Relaxed structures: Co3Sr on amorphous HfSiO4

The learned potential PET-MAD made the oxide and the electrode by melting and quenching. DFT then relaxed the atoms toward forces of 0.1 eV/Å.

A periodic stack of oxide and electrode (Co41Hf19O76Si19Sr13), relaxed in r2SCAN:
168
Lattice="10.5 0 0 0 10.5 0 0 0 25.3629" pbc="T T T"
O 5.274 3.113 0.011
Si 3.68 3.465 0.051
O 7.298 4.672 0.148
Si 6.44 6.06 0.111
O 3.246 7.675 0.067
Si 2.901 9.257 0.055
O 3.205 5.03 0.211
Si 6.895 3.096 0.251
O 7.365 7.289 0.545
O 0.211 5.361 0.637
Si 10.342 9.662 0.574
O 4.029 10.096 0.826
O 6.742 10.149 0.816
O 1.498 9.647 0.893
Si 3.639 6.389 1.024
O 5.23 6.121 1.2
O 9.97 0.547 1.323
O 3.191 2.759 1.449
O 9.634 8.486 1.384
O 7.515 2.458 1.58
Si 5.343 10.223 1.746
Hf 7.755 8.562 1.97
O 0.472 2.63 2.178
O 2.922 6.66 2.422
Hf 0.353 4.599 2.463
O 5.606 8.805 2.547
Hf 1.285 0.735 2.551
Hf 9.021 1.87 2.749
O 5.16 0.865 2.815
Si 3.237 3.104 3.033
O 8.146 10.331 3.292
O 9.172 3.932 3.382
O 2.26 4.348 3.365
O 7.524 7.467 3.641
O 2.695 1.735 3.753
O 4.646 3.319 3.793
O 1.18 9.805 3.897
O 0.517 6.047 3.957
O 4.97 6.197 4.212
Hf 2.85 6.222 4.423
O 7.515 1.962 4.502
Hf 5.396 8.123 4.45
Si 7.524 0.334 4.713
O 10.037 1.781 4.724
Hf 4.561 1.254 4.782
O 3.468 8.197 4.855
O 7.444 5.218 5.094
Si 7.751 6.806 5.109
O 6.051 10.208 5.052
Hf 8.783 3.562 5.412
Hf 5.388 4.436 5.451
Si 0.074 6.325 5.503
Hf 1.867 9.348 5.613
O 9.22 7.234 5.664
O 3.326 0.154 5.92
O 1.379 7.211 5.932
O 3.563 5.113 5.975
O 6.648 7.597 6.003
O 8.521 10.473 5.98
Si 9.838 1.003 6.163
O 5.143 2.498 6.17
O 10.186 4.909 6.2
O 0.596 0.125 6.634
O 9.293 2.291 7.027
Sr 7.991 8.616 8.015
Sr 2.737 0.932 8.346
Sr 6.691 2.456 8.319
Sr 3.768 5.797 8.628
Sr 10.27 4.053 8.697
Co 0.187 7.706 10.161
Co 4.287 2.967 10.326
Co 7.377 0.193 10.45
Co 9.692 10.097 10.364
Co 5.07 0.751 10.531
Co 6.915 6.399 10.644
Co 1.491 9.707 10.637
Co 0.585 1.482 10.677
Co 6.133 8.781 10.739
Co 7.927 4.135 10.822
Co 2.066 3.25 10.897
Co 8.473 8.133 10.938
Co 2.39 7.463 10.962
Co 1.145 5.457 11.094
Co 8.809 1.834 11.218
Co 9.303 5.972 11.153
Co 3.834 9.368 11.184
Co 5.665 4.535 11.4
Co 4.728 7.033 11.361
Co 2.768 1.011 11.45
Co 3.409 5.076 11.531
Co 6.476 2.245 11.665
Co 10.298 3.592 11.657
Co 10.458 8.932 12.323
Co 8.212 9.874 12.521
Co 4.242 2.579 12.569
Co 5.885 10.359 12.637
Co 0.777 6.888 12.793
Co 6.658 7.8 12.786
Co 7.506 5.596 12.91
Co 2.209 9.058 12.949
Co 8.341 3.422 13.054
Co 3.022 6.855 13.243
Co 9.799 5.214 13.347
Co 8.895 7.492 13.266
Co 5.158 5.941 13.375
Co 4.511 8.581 13.356
Co 3.682 0.349 13.478
Co 7.678 1.38 13.572
Sr 0.293 1.072 13.743
Co 6.01 3.788 13.681
Co 5.53 1.594 14.225
Sr 2.218 4.105 14.192
Sr 7.249 9.527 15.394
Sr 0.554 7.708 15.523
Sr 8.072 3.707 15.981
Sr 4.39 6.907 16.158
Sr 3.578 1.065 16.563
O 9.672 3.834 18.244
Hf 0.763 2.615 18.579
O 10.328 0.906 18.789
O 9.339 6.483 18.837
O 2.582 1.343 18.918
O 7.295 4.65 19.146
Sr 1.566 9.452 19.149
Si 8.886 4.899 19.179
O 4.198 3.3 19.793
O 8.052 0.053 19.867
Si 9.511 0.689 20.192
Si 3.141 2.181 20.203
O 6.381 2.031 20.284
Si 9.991 6.631 20.354
O 1.075 6.939 20.387
Hf 5.955 3.964 20.498
O 1.725 3.007 20.587
O 9.578 5.05 20.701
Si 6.828 0.594 20.797
O 9.407 2.131 20.934
O 5.632 10.031 20.944
O 10.397 10.108 21.009
O 9.233 7.679 21.322
O 3.433 1.276 21.53
O 2.332 9.071 21.491
O 4.742 5.316 21.604
O 6.825 6.892 21.783
Hf 2.327 6.951 21.983
O 7.15 3.932 22.102
Hf 4.111 9.936 22.206
O 7.557 0.871 22.287
O 4.278 7.701 22.412
Si 5.416 6.496 22.469
Si 8.159 7.44 22.535
Hf 8.54 2.779 22.628
Hf 1.541 3.014 22.692
O 1.74 5.177 22.783
Hf 0.789 9.805 22.791
O 0.774 1.252 23.01
O 0.991 7.551 23.312
O 7.729 8.782 23.308
O 10.208 3.76 23.397
O 8.865 6.374 23.533
O 5.303 10.386 23.723
O 2.647 9.791 23.918
O 5.721 6.19 24.027
O 2.901 2.904 24.132
Hf 0.13 5.713 24.064
Hf 7.137 10.471 24.093
O 7.588 2.149 24.429
O 10.008 9.72 24.38

A periodic stack of oxide and electrode (Co41Hf19O76Si19Sr13), relaxed in r2SCAN:
168
Lattice="10.5 0 0 0 10.5 0 0 0 24.4708" pbc="T T T"
O 6.962 0.545 0.019
O 8.456 3.712 0.1
O 9.79 0.993 0.281
O 9.234 8.572 0.262
O 4.488 0.291 0.415
Hf 6.419 4.138 0.508
Si 4.17 5.81 0.487
O 6.162 8.76 0.814
O 4.214 4.133 0.935
Hf 2.581 0.11 1.109
Si 5.94 10.358 1.068
O 5.63 6.229 1.258
O 9.595 6.322 1.25
O 2.352 8.558 1.255
O 0.921 3.966 1.6
Si 9.768 0.901 1.864
O 3.12 5.998 1.902
Si 6.062 7.622 1.962
Hf 9.592 4.319 2.065
Hf 2.764 3.784 2.346
O 8.707 10.254 2.329
O 0.703 0.25 2.385
Hf 9.225 8.297 2.443
O 2.735 1.768 2.527
O 7.154 4.316 2.485
O 9.376 2.288 2.619
O 5.957 0.173 2.66
O 7.485 7.528 2.699
O 4.87 8.097 2.943
Hf 2.795 7.571 3.055
O 3.111 9.731 3.256
O 0.711 7.788 3.388
O 4.735 3.557 3.71
Si 6.167 4.404 3.775
O 9.735 5.119 3.919
O 2.088 4.395 4.091
Hf 1.847 0.617 4.165
O 5.824 5.931 4.24
Hf 4.967 9.931 4.259
O 9.252 8.908 4.46
Sr 8.262 1.114 4.593
O 3.393 6.949 4.91
Si 0.194 8.336 4.881
O 6.803 3.56 5.043
O 0.978 2.158 5.074
O 3.579 0.757 5.23
O 6.039 0.815 5.334
Si 1.68 3.602 5.42
Si 4.963 6.824 5.359
O 1.209 9.5 5.383
Hf 4.831 2.464 5.52
Si 9.97 5.486 5.478
O 5.382 8.411 5.538
O 0.098 7.002 5.817
O 0.56 4.497 6.225
O 3.03 3.316 6.272
O 8.61 5.457 6.34
O 5.293 5.984 6.737
Hf 6.873 4.689 6.916
O 5.558 3.082 7.248
Sr 2.904 9.137 7.488
Sr 3.645 4.367 8.525
Sr 6.537 1.201 8.703
Sr 10.208 6.661 8.716
Sr 0.17 1.859 8.797
Sr 5.989 7.468 10.014
Co 2.512 7.311 10.068
Co 1.408 9.636 10.286
Sr 7.661 4.237 10.385
Co 3.071 1.013 10.461
Co 3.629 9.235 10.538
Co 5.297 0.219 11.121
Co 1.682 5.447 11.127
Co 2.349 3.13 11.233
Co 4.724 2.689 11.272
Co 9.096 1.613 11.514
Co 0.705 7.721 11.487
Co 8.806 7.811 11.465
Co 0.937 1.167 11.556
Co 0.017 3.507 11.561
Co 3.958 5.012 11.6
Co 7.627 10.039 11.69
Co 9.948 5.685 11.887
Co 10.011 9.801 11.942
Co 6.781 1.806 12.002
Co 3.178 7.524 12.344
Co 5.069 8.929 12.504
Co 2.577 10.008 12.56
Co 5.98 4.274 12.83
Co 7.752 5.881 12.857
Co 5.418 6.585 12.868
Co 4.451 1.005 13.125
Co 7.178 8.147 13.165
Co 1.712 4.135 13.263
Co 2.227 1.75 13.428
Co 8.221 3.537 13.357
Co 1.371 6.394 13.536
Co 4.037 3.283 13.569
Co 1.014 8.666 13.596
Co 8.496 1.187 13.69
Co 10.444 2.611 13.745
Co 9.553 7.285 13.677
Co 3.601 5.608 13.829
Co 6.555 10.409 13.802
Co 0.395 0.338 14.005
Co 9.988 4.938 14.128
Co 6.255 2.316 14.18
Co 8.935 9.459 14.159
Sr 3.956 9.179 15.292
Sr 6.79 5.607 15.528
Sr 2.196 3.716 16.109
Sr 0.491 7.606 16.353
Sr 8.831 1.669 16.644
O 2.975 7.711 16.908
O 4.521 2.51 17.285
O 1.962 1.642 17.585
Si 3.536 1.329 17.777
O 3.969 10.283 17.752
Si 3.136 6.961 18.257
O 1.774 6.015 18.367
O 4.514 6.117 18.582
O 7.466 2.661 18.672
Hf 5.56 2.771 19.033
O 9.96 1.766 19.281
O 3.693 1.584 19.469
Hf 1.352 1.751 19.602
O 1.467 3.748 19.567
O 3.059 7.965 19.616
Si 1.12 5.288 19.717
O 10.072 5.699 19.882
Hf 3.967 10.001 19.871
O 8.07 10.496 19.916
Si 5.208 5.694 20.02
O 5.775 9.167 20.04
O 6.789 5.692 20.153
O 1.924 10.302 20.204
Hf 8.276 1.885 20.358
O 4.668 4.172 20.411
O 8.135 7.965 20.741
Si 7.263 9.307 20.669
O 6.187 1.919 20.954
O 1.96 5.927 20.962
Hf 8.549 6.056 21.1
Si 2.977 7.156 21.101
O 4.491 6.59 21.207
O 1.446 1.83 21.668
O 8.515 4.004 21.742
O 4.047 0.044 21.867
O 2.451 8.244 22.128
O 7.114 9.904 22.224
Hf 1.842 10.31 22.314
Hf 4.509 3.783 22.417
O 8.632 1.699 22.518
O 10.42 9.909 22.455
Hf 5.682 0.957 22.727
O 2.667 3.751 23.039
O 9.079 6.465 22.996
Si 1.525 2.639 23.083
Si 9.014 3.216 23.091
O 0.115 3.361 23.296
O 5.992 2.836 23.474
Hf 8.829 10.28 23.507
O 5.161 5.248 23.598
O 1.931 1.316 24
O 0.906 7.24 23.991
O 3.49 7.002 24.067
Si 2.283 8.147 24.065
Si 9.838 7.076 24.264

A periodic stack of oxide and electrode (Co41Hf19O76Si19Sr13), relaxed in r2SCAN:
168
Lattice="10.5 0 0 0 10.5 0 0 0 24.9838" pbc="T T T"
O 10.459 8.549 0.213
Hf 1.881 8.951 0.229
O 9.362 3.736 0.298
O 6.913 5.443 0.324
O 1.814 3.22 0.353
O 4.056 9.587 0.394
Si 8.916 8.587 0.637
O 8.337 10.127 0.784
O 4.335 1.553 0.914
O 1.638 0.18 1.084
O 5.962 7.65 1.216
Hf 7.731 4.038 1.34
Hf 0.279 4.561 1.295
Hf 2.251 1.881 1.722
O 7.333 1.96 1.742
O 2.817 7.783 1.795
Si 7.648 0.367 2.018
O 8.748 7.932 2.096
Hf 4.758 8.731 2.23
O 9.006 5.029 2.469
O 0.673 6.368 2.527
O 6.12 10.403 2.463
O 0.592 2.881 2.564
Hf 5.41 2.092 2.803
O 6.092 4.027 2.84
Si 1.807 7.404 3.031
O 3.504 2.653 3.106
O 8.636 0.282 3.333
O 1.138 8.842 3.515
Hf 9.258 6.777 3.576
O 5 7.344 3.779
O 3.639 9.582 3.8
O 1.776 0.932 4.109
Hf 0 2.186 4.374
Hf 5.74 5.421 4.373
O 2.503 6.801 4.351
Si 2.133 9.858 4.395
O 7.53 6.424 4.456
O 8.692 2.949 4.627
O 5.374 1.816 4.748
O 9.034 8.502 4.835
Si 8.814 10.111 4.82
O 3.904 4.609 4.965
O 10.366 5.857 5.154
Hf 3.283 2.606 5.251
O 1.255 3.329 5.386
O 9.958 0.52 5.512
Hf 3.972 7.951 5.554
O 7.464 10.089 5.748
O 6.571 4.219 5.811
Hf 2.019 5.363 5.851
O 2.32 9.307 5.903
Si 7.88 3.297 6.001
Hf 7.184 7.984 6.051
O 5.602 6.709 6.157
O 5.272 9.256 6.406
Hf 5.701 0.771 6.62
O 3.725 1.279 6.614
Si 9.69 5.648 6.637
O 7.47 1.971 6.818
O 9.034 4.149 6.852
O 3.068 6.708 6.936
O 8.614 6.77 7.069
O 0.589 5.559 7.486
Sr 5.044 4.907 7.797
Sr 8.811 0.223 8.155
Sr 2.815 10.218 8.346
Sr 0.486 3.283 8.499
Sr 2.073 6.51 9.305
Co 5.25 1.299 9.485
Co 6.953 2.838 9.59
Sr 8.317 7.013 9.608
Co 4.503 3.37 10.489
Co 0.511 0.476 10.594
Co 2.505 1.88 10.579
Co 6.91 0.322 10.67
Co 8.895 1.65 10.845
Co 8.559 4.055 10.916
Co 6.303 4.868 11.023
Co 4.761 9.772 11.1
Co 5.528 7.411 11.183
Co 0.41 2.734 11.292
Co 0.129 5.023 11.347
Co 0.758 8.555 11.317
Co 9.135 9.715 11.298
Co 2.373 4.084 11.474
Co 4.014 5.672 11.677
Co 4.355 1.471 11.837
Co 6.695 2.441 11.773
Co 3.241 8.061 11.795
Co 7.109 8.969 12.047
Co 2.226 10.355 12.019
Co 1.711 6.278 12.609
Co 6.04 0.341 12.946
Co 4.86 3.71 12.874
Co 9.037 3.096 12.965
Co 8.386 0.691 13.074
Co 0.242 1.459 13.148
Co 2.431 2.199 13.052
Co 5.802 6.165 13.165
Co 7.126 4.326 13.291
Sr 8.97 6.822 13.288
Co 5.215 8.42 13.328
Co 10.471 9.751 13.259
Co 0.659 4.071 13.441
Co 1.907 8.514 13.654
Co 3.855 10.288 13.656
Co 2.901 4.408 13.879
Co 3.666 6.604 13.968
Co 6.769 2.241 14.131
Co 4.505 1.911 14.271
Co 3.658 8.54 15.165
Sr 1.892 0.551 15.734
Sr 6.663 9.912 15.68
Sr 9.164 2.947 15.872
Sr 1.289 6.678 16.023
Sr 5.083 4.497 16.241
O 9.529 7.016 17.844
O 0.759 4.956 17.946
O 7.986 10.126 17.883
O 8.6 4.456 18.045
O 3.26 3.831 18.539
Si 9.778 5.536 18.47
O 5.711 0.863 18.611
O 6 3.627 18.55
Si 7.28 0.652 18.948
O 8.095 2.073 18.881
Hf 8.715 8.541 18.945
Sr 4.274 9.092 18.914
Si 7.539 3.605 19.035
Si 1.951 4.588 19.102
Hf 4.532 2.397 19.535
O 2.317 6.054 19.746
O 9.916 5.618 20.043
O 1.161 3.598 20.122
O 7.425 10.342 20.369
O 7.716 4.181 20.508
O 2.379 8.607 20.58
O 4.135 0.272 20.708
O 9.232 8.027 20.773
Si 2.256 7.055 21.064
O 3.382 2.949 21.245
O 5.809 2.043 21.269
O 6.183 6.157 21.312
Si 9.804 6.622 21.319
Si 1.748 2.865 21.442
O 1.29 1.318 21.519
O 5.348 8.633 21.548
Hf 5.912 0.074 21.775
Si 7.344 5.099 21.788
O 0.847 6.758 21.848
Hf 2.518 10.315 21.845
O 3.599 6.688 21.925
Si 5.164 7.135 22.124
O 8.706 5.875 22.271
Hf 4.968 3.236 22.745
O 1.338 3.707 22.761
O 6.679 4.173 22.921
O 3.58 0.911 23.343
O 2.121 9.099 23.32
O 5.558 7.064 23.685
O 5.955 0.236 23.813
O 3.673 4.324 23.81
Si 2.097 4.288 24.078
Si 4.534 0.477 24.608
O 7.982 7.791 24.553
O 1.307 5.513 24.792
Si 6.613 6.971 24.902
